Relaxed structures from a DFT study of Ga on Al's site at the antiphase boundary on (110) in RhAl (Pm-3m)

They can include metastable forms and reference structures, such as a clean host or a free molecule. Learned potentials proposed many of the starting structures, and made any amorphous part.

A guest at one site (Al65GaRh66), relaxed in r2SCAN:
132
Lattice="0 8.4251 0 -8.9361 0 0 -1.4894 0.828 23.3657" pbc="T T T"
Rh -8.934 1.665 0.918
Rh -5.955 1.665 0.918
Rh -2.976 1.665 0.918
Al -7.444 3.771 0.922
Al -4.465 3.771 0.922
Al -1.487 3.771 0.922
Rh -8.934 5.878 0.918
Rh -5.955 5.878 0.918
Rh -2.976 5.878 0.918
Al -7.444 7.984 0.922
Al -4.465 7.984 0.922
Al -1.487 7.984 0.922
Al -7.444 1.663 3.031
Al -4.466 1.664 3.031
Al -1.487 1.664 3.031
Rh -8.934 3.771 3.017
Rh -5.955 3.771 3.017
Rh -2.976 3.771 3.017
Al -7.445 5.876 3.032
Al -4.466 5.876 3.032
Al -1.487 5.876 3.032
Rh -8.934 7.983 3.017
Rh -5.955 7.983 3.016
Rh -2.976 7.983 3.016
Rh -8.935 1.662 5.112
Rh -5.956 1.662 5.113
Rh -2.977 1.662 5.113
Al -7.445 3.766 5.142
Al -4.466 3.766 5.142
Al -1.488 3.766 5.142
Rh -8.935 5.873 5.113
Rh -5.956 5.874 5.113
Rh -2.977 5.874 5.113
Al -7.445 7.979 5.141
Al -4.466 7.979 5.141
Al -1.487 7.979 5.142
Rh -8.934 3.756 7.198
Rh -5.955 3.756 7.199
Rh -2.978 3.756 7.199
Rh -8.934 7.967 7.197
Rh -5.955 7.968 7.197
Rh -2.978 7.969 7.197
Al -7.442 1.649 7.266
Al -4.465 1.649 7.271
Al -1.488 1.649 7.267
Al -7.444 5.86 7.27
Al -4.465 5.861 7.27
Al -1.486 5.86 7.27
Rh -8.932 1.585 9.285
Rh -5.954 1.575 9.303
Rh -2.973 1.575 9.303
Rh -8.932 5.791 9.303
Rh -5.953 5.789 9.302
Rh -2.975 5.789 9.302
Al -7.444 3.7 9.386
Al -4.466 3.699 9.387
Al -1.488 3.7 9.387
Al -7.441 7.91 9.382
Al -4.466 7.91 9.385
Al -1.491 7.91 9.382
Ga -8.932 0.47 11.584
Al -5.943 0.464 11.609
Al -2.985 0.464 11.609
Al -8.932 4.679 11.609
Al -5.96 4.677 11.608
Al -2.968 4.677 11.608
Rh -7.444 2.588 11.694
Rh -4.466 2.589 11.692
Rh -1.488 2.588 11.694
Rh -7.442 6.8 11.695
Rh -4.466 6.794 11.692
Rh -1.49 6.8 11.695
Al -8.933 2.515 13.73
Al -5.955 2.511 13.725
Al -2.974 2.511 13.724
Al -8.933 6.719 13.731
Al -5.953 6.724 13.726
Al -2.976 6.724 13.726
Rh -7.442 4.617 13.798
Rh -4.464 4.616 13.796
Rh -1.485 4.617 13.798
Rh -7.442 8.827 13.802
Rh -4.464 8.83 13.795
Rh -1.485 8.827 13.802
Rh -7.442 2.499 15.883
Rh -4.464 2.497 15.881
Rh -1.485 2.499 15.883
Al -8.932 4.606 15.855
Al -5.952 4.606 15.853
Al -2.975 4.606 15.853
Rh -7.442 6.708 15.884
Rh -4.464 6.711 15.882
Rh -1.485 6.708 15.884
Al -8.932 8.818 15.854
Al -5.955 8.818 15.851
Al -2.973 8.818 15.851
Al -8.932 2.495 17.964
Al -5.953 2.495 17.963
Al -2.975 2.495 17.963
Rh -7.443 4.6 17.979
Rh -4.464 4.601 17.978
Rh -1.486 4.601 17.979
Al -8.932 6.708 17.964
Al -5.953 6.708 17.963
Al -2.975 6.708 17.963
Rh -7.443 8.813 17.978
Rh -4.464 8.813 17.977
Rh -1.486 8.813 17.978
Rh -7.443 2.493 20.077
Rh -4.465 2.493 20.077
Rh -1.486 2.493 20.077
Al -8.933 4.6 20.073
Al -5.954 4.6 20.073
Al -2.975 4.6 20.073
Rh -7.443 6.706 20.078
Rh -4.465 6.706 20.077
Rh -1.486 6.706 20.078
Al -8.933 8.813 20.073
Al -5.954 8.813 20.073
Al -2.976 8.813 20.073
Al -8.933 2.493 22.18
Al -5.954 2.493 22.18
Al -2.976 2.493 22.18
Rh -7.444 4.6 22.181
Rh -4.465 4.6 22.18
Rh -1.486 4.599 22.18
Al -8.933 6.706 22.18
Al -5.954 6.706 22.18
Al -2.976 6.706 22.18
Rh -7.444 8.812 22.18
Rh -4.465 8.812 22.18
Rh -1.486 8.812 22.18

A guest at one site (Al65GaRh66), relaxed in r2SCAN:
132
Lattice="0 8.4251 0 -8.9361 0 0 -1.4894 0.828 23.3657" pbc="T T T"
Rh -8.933 1.666 0.918
Rh -5.955 1.666 0.918
Rh -2.976 1.666 0.918
Al -7.444 3.772 0.922
Al -4.465 3.772 0.922
Al -1.487 3.772 0.922
Rh -8.933 5.878 0.918
Rh -5.955 5.878 0.918
Rh -2.976 5.878 0.918
Al -7.444 7.984 0.922
Al -4.465 7.984 0.922
Al -1.487 7.984 0.922
Al -7.445 1.664 3.032
Al -4.466 1.664 3.032
Al -1.487 1.664 3.032
Rh -8.934 3.771 3.017
Rh -5.955 3.771 3.017
Rh -2.976 3.772 3.017
Al -7.445 5.877 3.032
Al -4.466 5.877 3.032
Al -1.487 5.877 3.032
Rh -8.934 7.984 3.017
Rh -5.955 7.984 3.017
Rh -2.976 7.984 3.017
Rh -8.935 1.662 5.114
Rh -5.956 1.662 5.114
Rh -2.977 1.662 5.114
Al -7.445 3.767 5.142
Al -4.466 3.767 5.142
Al -1.487 3.767 5.142
Rh -8.935 5.875 5.114
Rh -5.956 5.875 5.113
Rh -2.977 5.875 5.114
Al -7.445 7.98 5.142
Al -4.466 7.98 5.142
Al -1.488 7.98 5.142
Rh -8.934 3.756 7.199
Rh -5.956 3.756 7.198
Rh -2.977 3.756 7.198
Rh -8.934 7.969 7.198
Rh -5.955 7.969 7.199
Rh -2.977 7.969 7.199
Al -7.444 1.649 7.27
Al -4.465 1.649 7.272
Al -1.487 1.649 7.27
Al -7.443 5.861 7.269
Al -4.465 5.862 7.27
Al -1.487 5.861 7.269
Rh -8.932 1.575 9.302
Rh -5.956 1.576 9.304
Rh -2.973 1.576 9.305
Rh -8.932 5.789 9.299
Rh -5.953 5.788 9.302
Rh -2.975 5.788 9.302
Al -7.444 3.698 9.386
Al -4.466 3.699 9.384
Al -1.489 3.698 9.386
Al -7.443 7.91 9.384
Al -4.466 7.911 9.386
Al -1.489 7.91 9.384
Al -8.932 0.454 11.597
Al -5.954 0.462 11.608
Al -2.974 0.462 11.608
Al -8.932 4.684 11.598
Al -5.953 4.675 11.607
Al -2.975 4.675 11.607
Rh -7.444 2.587 11.691
Rh -4.466 2.585 11.688
Rh -1.489 2.587 11.691
Rh -7.444 6.797 11.689
Rh -4.466 6.798 11.691
Rh -1.488 6.797 11.689
Ga -8.933 2.507 13.724
Al -5.944 2.511 13.723
Al -2.986 2.511 13.723
Al -8.933 6.723 13.723
Al -5.957 6.723 13.724
Al -2.972 6.723 13.724
Rh -7.441 4.619 13.797
Rh -4.464 4.618 13.795
Rh -1.487 4.619 13.797
Rh -7.44 8.826 13.798
Rh -4.464 8.827 13.795
Rh -1.487 8.826 13.798
Rh -7.442 2.497 15.883
Rh -4.464 2.498 15.881
Rh -1.485 2.497 15.883
Al -8.932 4.612 15.858
Al -5.953 4.605 15.852
Al -2.975 4.605 15.852
Rh -7.442 6.71 15.883
Rh -4.464 6.71 15.881
Rh -1.486 6.71 15.883
Al -8.932 8.811 15.859
Al -5.953 8.818 15.853
Al -2.975 8.818 15.853
Al -8.932 2.495 17.963
Al -5.955 2.495 17.961
Al -2.973 2.495 17.961
Rh -7.443 4.601 17.979
Rh -4.464 4.6 17.978
Rh -1.486 4.601 17.979
Al -8.932 6.708 17.965
Al -5.953 6.708 17.963
Al -2.976 6.708 17.963
Rh -7.443 8.812 17.979
Rh -4.464 8.814 17.978
Rh -1.486 8.813 17.979
Rh -7.443 2.494 20.077
Rh -4.465 2.494 20.076
Rh -1.486 2.494 20.077
Al -8.933 4.6 20.074
Al -5.954 4.6 20.073
Al -2.976 4.6 20.073
Rh -7.443 6.706 20.078
Rh -4.465 6.706 20.077
Rh -1.486 6.706 20.078
Al -8.933 8.813 20.074
Al -5.954 8.813 20.073
Al -2.976 8.813 20.073
Al -8.933 2.494 22.18
Al -5.954 2.494 22.18
Al -2.976 2.494 22.18
Rh -7.444 4.6 22.181
Rh -4.465 4.6 22.18
Rh -1.486 4.6 22.181
Al -8.933 6.706 22.181
Al -5.954 6.706 22.181
Al -2.976 6.706 22.181
Rh -7.444 8.813 22.181
Rh -4.465 8.813 22.181
Rh -1.486 8.813 22.181

A guest at one site (Al65GaRh66), relaxed in r2SCAN:
132
Lattice="0 8.4251 0 -8.9361 0 0 -1.4894 0.828 23.3657" pbc="T T T"
Rh -8.933 1.666 0.919
Rh -5.955 1.666 0.919
Rh -2.976 1.666 0.918
Al -7.444 3.772 0.923
Al -4.465 3.772 0.923
Al -1.487 3.772 0.923
Rh -8.933 5.878 0.919
Rh -5.955 5.878 0.919
Rh -2.976 5.878 0.918
Al -7.444 7.984 0.922
Al -4.465 7.984 0.922
Al -1.487 7.984 0.922
Al -7.444 1.664 3.033
Al -4.466 1.664 3.033
Al -1.487 1.664 3.033
Rh -8.934 3.771 3.017
Rh -5.955 3.771 3.017
Rh -2.976 3.771 3.017
Al -7.444 5.877 3.033
Al -4.466 5.877 3.033
Al -1.487 5.877 3.033
Rh -8.934 7.984 3.017
Rh -5.955 7.984 3.017
Rh -2.976 7.984 3.017
Rh -8.934 1.662 5.114
Rh -5.956 1.662 5.114
Rh -2.977 1.662 5.114
Al -7.445 3.767 5.143
Al -4.466 3.767 5.143
Al -1.487 3.767 5.143
Rh -8.934 5.875 5.114
Rh -5.956 5.875 5.114
Rh -2.977 5.875 5.114
Al -7.445 7.979 5.143
Al -4.466 7.979 5.143
Al -1.487 7.979 5.143
Rh -8.934 3.756 7.198
Rh -5.955 3.756 7.198
Rh -2.977 3.756 7.199
Rh -8.934 7.968 7.199
Rh -5.955 7.968 7.199
Rh -2.977 7.968 7.199
Al -7.444 1.649 7.271
Al -4.465 1.649 7.271
Al -1.487 1.649 7.271
Al -7.444 5.861 7.27
Al -4.465 5.861 7.27
Al -1.487 5.861 7.27
Rh -8.932 1.575 9.303
Rh -5.953 1.575 9.303
Rh -2.975 1.575 9.303
Rh -8.932 5.788 9.302
Rh -5.953 5.788 9.302
Rh -2.975 5.788 9.302
Al -7.445 3.698 9.385
Al -4.466 3.698 9.386
Al -1.488 3.698 9.385
Al -7.445 7.911 9.385
Al -4.466 7.911 9.386
Al -1.488 7.911 9.385
Al -8.932 0.462 11.607
Al -5.955 0.462 11.609
Al -2.973 0.462 11.609
Al -8.932 4.674 11.605
Al -5.953 4.675 11.607
Al -2.975 4.675 11.607
Rh -7.444 2.585 11.688
Rh -4.466 2.584 11.691
Rh -1.489 2.585 11.688
Rh -7.444 6.797 11.689
Rh -4.466 6.797 11.69
Rh -1.488 6.797 11.689
Al -8.933 2.52 13.714
Al -5.954 2.512 13.723
Al -2.976 2.512 13.723
Al -8.933 6.716 13.714
Al -5.954 6.724 13.723
Al -2.975 6.724 13.723
Rh -7.442 4.617 13.793
Rh -4.464 4.617 13.795
Rh -1.486 4.617 13.793
Rh -7.442 8.83 13.794
Rh -4.464 8.829 13.794
Rh -1.486 8.83 13.793
Rh -7.441 2.501 15.881
Rh -4.464 2.499 15.88
Rh -1.487 2.501 15.881
Al -8.932 4.606 15.851
Al -5.956 4.606 15.852
Al -2.972 4.606 15.852
Rh -7.44 6.707 15.881
Rh -4.464 6.709 15.88
Rh -1.487 6.707 15.881
Ga -8.932 8.818 15.854
Al -5.944 8.818 15.852
Al -2.984 8.818 15.851
Al -8.932 2.502 17.969
Al -5.953 2.496 17.963
Al -2.975 2.496 17.963
Rh -7.443 4.601 17.98
Rh -4.464 4.601 17.978
Rh -1.486 4.601 17.98
Al -8.932 6.701 17.97
Al -5.953 6.708 17.963
Al -2.976 6.708 17.963
Rh -7.442 8.813 17.981
Rh -4.464 8.814 17.978
Rh -1.487 8.813 17.981
Rh -7.443 2.495 20.079
Rh -4.465 2.494 20.077
Rh -1.486 2.495 20.079
Al -8.933 4.601 20.076
Al -5.953 4.601 20.074
Al -2.976 4.601 20.074
Rh -7.443 6.706 20.079
Rh -4.465 6.707 20.077
Rh -1.486 6.706 20.079
Al -8.933 8.813 20.074
Al -5.955 8.813 20.072
Al -2.974 8.813 20.072
Al -8.933 2.494 22.181
Al -5.954 2.494 22.181
Al -2.976 2.494 22.181
Rh -7.444 4.6 22.181
Rh -4.465 4.6 22.181
Rh -1.487 4.6 22.181
Al -8.933 6.707 22.182
Al -5.954 6.707 22.181
Al -2.976 6.707 22.181
Rh -7.444 8.813 22.181
Rh -4.465 8.813 22.18
Rh -1.486 8.813 22.181

A guest at one site (Al65GaRh66), relaxed in r2SCAN:
132
Lattice="0 8.4251 0 -8.9361 0 0 -1.4894 0.828 23.3657" pbc="T T T"
Rh -8.934 1.667 0.92
Rh -5.954 1.667 0.92
Rh -2.976 1.666 0.919
Al -7.444 3.772 0.925
Al -4.464 3.772 0.923
Al -1.488 3.772 0.923
Rh -8.934 5.878 0.92
Rh -5.954 5.878 0.92
Rh -2.976 5.879 0.919
Al -7.444 7.984 0.924
Al -4.467 7.984 0.922
Al -1.485 7.984 0.922
Al -7.445 1.664 3.034
Al -4.465 1.664 3.034
Al -1.487 1.664 3.034
Rh -8.934 3.771 3.018
Rh -5.955 3.771 3.019
Rh -2.976 3.771 3.018
Al -7.445 5.877 3.034
Al -4.465 5.877 3.034
Al -1.487 5.877 3.034
Rh -8.934 7.984 3.018
Rh -5.955 7.984 3.018
Rh -2.976 7.984 3.017
Rh -8.935 1.662 5.115
Rh -5.956 1.662 5.115
Rh -2.977 1.662 5.115
Al -7.445 3.767 5.144
Al -4.466 3.767 5.144
Al -1.487 3.767 5.144
Rh -8.935 5.875 5.115
Rh -5.956 5.875 5.115
Rh -2.977 5.875 5.115
Al -7.445 7.979 5.143
Al -4.466 7.979 5.143
Al -1.488 7.979 5.143
Rh -8.934 3.756 7.199
Rh -5.956 3.756 7.199
Rh -2.977 3.756 7.199
Rh -8.934 7.968 7.199
Rh -5.956 7.968 7.199
Rh -2.977 7.968 7.199
Al -7.444 1.649 7.271
Al -4.465 1.649 7.271
Al -1.487 1.649 7.271
Al -7.444 5.861 7.271
Al -4.465 5.861 7.271
Al -1.487 5.861 7.271
Rh -8.932 1.575 9.303
Rh -5.953 1.575 9.303
Rh -2.975 1.575 9.303
Rh -8.932 5.788 9.303
Rh -5.953 5.788 9.303
Rh -2.975 5.788 9.303
Al -7.445 3.698 9.386
Al -4.466 3.698 9.386
Al -1.487 3.698 9.386
Al -7.445 7.911 9.386
Al -4.466 7.911 9.386
Al -1.487 7.911 9.386
Al -8.932 0.462 11.607
Al -5.953 0.462 11.608
Al -2.975 0.462 11.608
Al -8.932 4.674 11.607
Al -5.953 4.675 11.607
Al -2.975 4.675 11.607
Rh -7.445 2.585 11.69
Rh -4.466 2.584 11.69
Rh -1.488 2.585 11.69
Rh -7.445 6.797 11.69
Rh -4.466 6.797 11.691
Rh -1.487 6.797 11.69
Al -8.933 2.511 13.722
Al -5.954 2.511 13.722
Al -2.976 2.511 13.722
Al -8.933 6.724 13.722
Al -5.954 6.724 13.722
Al -2.976 6.724 13.722
Rh -7.442 4.617 13.794
Rh -4.464 4.616 13.794
Rh -1.485 4.617 13.794
Rh -7.442 8.829 13.795
Rh -4.464 8.829 13.796
Rh -1.485 8.829 13.794
Al -8.932 4.606 15.849
Rh -7.442 2.498 15.878
Rh -4.464 2.498 15.88
Rh -1.485 2.498 15.878
Al -5.953 4.606 15.851
Al -2.976 4.606 15.851
Rh -7.442 6.71 15.878
Rh -4.464 6.71 15.88
Rh -1.485 6.71 15.878
Al -8.932 8.818 15.85
Al -5.955 8.818 15.852
Al -2.973 8.818 15.852
Al -8.932 2.503 17.954
Al -5.953 2.496 17.961
Al -2.975 2.496 17.961
Rh -7.443 4.601 17.975
Rh -4.464 4.601 17.977
Rh -1.486 4.601 17.975
Al -8.932 6.701 17.954
Al -5.953 6.708 17.961
Al -2.975 6.708 17.961
Rh -7.442 8.814 17.974
Rh -4.464 8.814 17.976
Rh -1.487 8.814 17.974
Rh -7.442 2.497 20.077
Rh -4.465 2.495 20.076
Rh -1.488 2.497 20.077
Al -8.933 4.601 20.072
Al -5.957 4.601 20.072
Al -2.973 4.601 20.072
Rh -7.442 6.703 20.077
Rh -4.465 6.705 20.076
Rh -1.488 6.703 20.077
Ga -8.933 8.813 20.073
Al -5.945 8.813 20.073
Al -2.984 8.813 20.072
Al -8.933 2.501 22.188
Al -5.954 2.494 22.181
Al -2.976 2.494 22.181
Rh -7.443 4.6 22.183
Rh -4.465 4.6 22.18
Rh -1.487 4.6 22.183
Al -8.933 6.7 22.188
Al -5.954 6.706 22.181
Al -2.976 6.706 22.181
Rh -7.442 8.813 22.184
Rh -4.465 8.813 22.181
Rh -1.488 8.813 22.184

A guest at one site (Al65GaRh66), relaxed in r2SCAN:
132
Lattice="0 8.4251 0 -8.9361 0 0 -1.4894 0.828 23.3657" pbc="T T T"
Rh -8.935 1.666 0.921
Rh -5.953 1.666 0.921
Rh -2.976 1.666 0.919
Al -7.444 3.779 0.93
Al -4.465 3.772 0.923
Al -1.487 3.772 0.923
Rh -8.934 5.878 0.92
Rh -5.954 5.878 0.92
Rh -2.976 5.878 0.918
Al -7.444 7.977 0.93
Al -4.465 7.984 0.923
Al -1.487 7.984 0.923
Al -7.445 1.664 3.034
Al -4.467 1.664 3.032
Al -1.486 1.664 3.032
Rh -8.934 3.772 3.019
Rh -5.955 3.772 3.019
Rh -2.976 3.771 3.018
Al -7.445 5.877 3.035
Al -4.465 5.877 3.033
Al -1.488 5.877 3.034
Rh -8.934 7.983 3.019
Rh -5.955 7.983 3.019
Rh -2.976 7.984 3.018
Rh -8.935 1.662 5.115
Rh -5.956 1.662 5.115
Rh -2.977 1.662 5.114
Al -7.445 3.766 5.144
Al -4.466 3.766 5.144
Al -1.488 3.766 5.144
Rh -8.935 5.875 5.115
Rh -5.956 5.875 5.115
Rh -2.977 5.875 5.115
Al -7.445 7.979 5.144
Al -4.466 7.979 5.144
Al -1.488 7.979 5.144
Rh -8.934 3.756 7.2
Rh -5.956 3.756 7.2
Rh -2.977 3.756 7.2
Rh -8.934 7.968 7.2
Rh -5.956 7.968 7.2
Rh -2.977 7.968 7.2
Al -7.444 1.649 7.271
Al -4.465 1.649 7.271
Al -1.487 1.649 7.271
Al -7.444 5.861 7.272
Al -4.465 5.861 7.272
Al -1.487 5.861 7.272
Rh -8.932 1.575 9.303
Rh -5.953 1.575 9.304
Rh -2.975 1.575 9.304
Rh -8.932 5.788 9.304
Rh -5.953 5.788 9.304
Rh -2.975 5.788 9.304
Al -7.445 3.698 9.387
Al -4.466 3.698 9.387
Al -1.488 3.698 9.387
Al -7.445 7.91 9.387
Al -4.466 7.91 9.387
Al -1.488 7.91 9.387
Al -8.932 0.462 11.608
Al -5.953 0.462 11.608
Al -2.974 0.462 11.608
Al -8.932 4.675 11.608
Al -5.953 4.675 11.608
Al -2.975 4.675 11.608
Rh -7.445 2.585 11.691
Rh -4.466 2.585 11.691
Rh -1.487 2.585 11.691
Rh -7.445 6.797 11.691
Rh -4.466 6.797 11.691
Rh -1.487 6.797 11.691
Al -8.933 2.511 13.723
Al -5.954 2.511 13.723
Al -2.976 2.511 13.723
Al -8.933 6.724 13.723
Al -5.954 6.724 13.723
Al -2.975 6.724 13.723
Rh -7.443 4.617 13.795
Rh -4.464 4.617 13.795
Rh -1.485 4.617 13.795
Rh -7.442 8.829 13.795
Rh -4.464 8.829 13.795
Rh -1.485 8.829 13.795
Rh -7.442 2.498 15.88
Rh -4.464 2.498 15.881
Rh -1.485 2.498 15.88
Al -8.932 4.606 15.85
Al -5.953 4.606 15.851
Al -2.975 4.606 15.851
Rh -7.442 6.71 15.879
Rh -4.464 6.71 15.88
Rh -1.485 6.71 15.879
Al -8.932 8.819 15.85
Al -5.953 8.819 15.85
Al -2.975 8.819 15.851
Al -8.932 2.496 17.96
Al -5.955 2.496 17.963
Al -2.974 2.496 17.963
Rh -7.443 4.602 17.975
Rh -4.464 4.601 17.977
Rh -1.486 4.602 17.975
Al -8.932 6.708 17.959
Al -5.953 6.708 17.961
Al -2.976 6.708 17.961
Rh -7.443 8.813 17.975
Rh -4.464 8.814 17.977
Rh -1.486 8.813 17.975
Rh -7.442 2.494 20.073
Rh -4.465 2.494 20.076
Rh -1.488 2.494 20.073
Al -8.933 4.608 20.065
Al -5.954 4.601 20.072
Al -2.976 4.601 20.072
Rh -7.443 6.707 20.074
Rh -4.465 6.706 20.076
Rh -1.486 6.706 20.074
Al -8.933 8.806 20.065
Al -5.954 8.813 20.072
Al -2.976 8.813 20.072
Ga -8.933 2.494 22.18
Al -5.946 2.494 22.18
Al -2.984 2.494 22.18
Rh -7.442 4.603 22.18
Rh -4.465 4.601 22.18
Rh -1.488 4.603 22.18
Al -8.933 6.706 22.18
Al -5.957 6.707 22.18
Al -2.973 6.706 22.18
Rh -7.442 8.81 22.18
Rh -4.465 8.812 22.18
Rh -1.488 8.81 22.18
